Relaxed structures from a DFT study of these cases:
- the A step (close-packed, with a square microfacet) on the (111) surface of Pt (Fm-3m); unreconstructed, one layer high, from the vicinal (557) surface with terraces 13.6 Å wide
- the (557) surface of Pt (Fm-3m); unreconstructed, vicinal to (111)

They can include metastable forms, forms that only their symmetry keeps from distorting, and reference structures, such as a clean host or a free molecule. Many lattices were held, and may come from another functional.

A slab (45 Pt atoms), relaxed in PBEsol:
45
Lattice="2.7694 0 0 1.3847 13.7775 0 0 0 29.3" pbc="T T F"
Pt 2.769 3.303 6.175
Pt 1.385 5.598 6.432
Pt 2.769 7.89 6.794
Pt 1.385 10.211 7.17
Pt 2.769 12.538 7.492
Pt 2.769 1.091 7.764
Pt 1.385 3.434 8.45
Pt 2.769 5.845 8.802
Pt 1.385 8.225 9.171
Pt 2.769 10.595 9.55
Pt 1.385 12.953 9.865
Pt 1.385 1.473 10.301
Pt 2.769 3.847 10.749
Pt 1.385 6.243 11.125
Pt 2.769 8.628 11.508
Pt 1.385 11.002 11.891
Pt 2.769 13.356 12.262
Pt 2.769 1.929 12.698
Pt 1.385 4.303 13.085
Pt 2.769 6.677 13.468
Pt 1.385 9.043 13.86
Pt 2.769 11.416 14.241
Pt 0 0 14.65
Pt 1.385 2.361 15.059
Pt 2.769 4.735 15.44
Pt 1.385 7.1 15.832
Pt 2.769 9.474 16.215
Pt 1.385 11.848 16.602
Pt 1.385 0.422 17.038
Pt 2.769 2.775 17.409
Pt 1.385 5.149 17.792
Pt 2.769 7.534 18.175
Pt 1.385 9.931 18.551
Pt 2.769 12.304 18.999
Pt 2.769 0.824 19.435
Pt 1.385 3.183 19.75
Pt 2.769 5.553 20.129
Pt 1.385 7.933 20.498
Pt 2.769 10.344 20.85
Pt 1.385 12.687 21.536
Pt 1.385 1.239 21.808
Pt 2.769 3.566 22.13
Pt 1.385 5.888 22.506
Pt 2.769 8.18 22.868
Pt 1.385 10.474 23.125

A slab (33 Pt atoms), relaxed in PBEsol:
33
Lattice="2.7694 0 0 1.3847 13.7775 0 0 0 24.6" pbc="T T F"
Pt 1.385 3.702 6.182
Pt 2.769 5.998 6.437
Pt 1.385 8.288 6.804
Pt 2.769 10.609 7.192
Pt 1.385 12.942 7.514
Pt 1.385 1.496 7.791
Pt 2.769 3.844 8.456
Pt 1.385 6.255 8.813
Pt 2.769 8.631 9.187
Pt 1.385 11.009 9.565
Pt 2.769 13.368 9.893
Pt 2.769 1.886 10.321
Pt 1.385 4.265 10.752
Pt 2.769 6.664 11.139
Pt 1.385 9.058 11.52
Pt 2.769 11.437 11.901
Pt 0 0 12.3
Pt 1.385 2.34 12.699
Pt 2.769 4.719 13.08
Pt 1.385 7.114 13.461
Pt 2.769 9.512 13.848
Pt 1.385 11.892 14.279
Pt 1.385 0.41 14.707
Pt 2.769 2.768 15.035
Pt 1.385 5.147 15.413
Pt 2.769 7.523 15.787
Pt 1.385 9.934 16.144
Pt 2.769 12.282 16.809
Pt 2.769 0.835 17.086
Pt 1.385 3.169 17.408
Pt 2.769 5.49 17.796
Pt 1.385 7.78 18.163
Pt 2.769 10.075 18.418
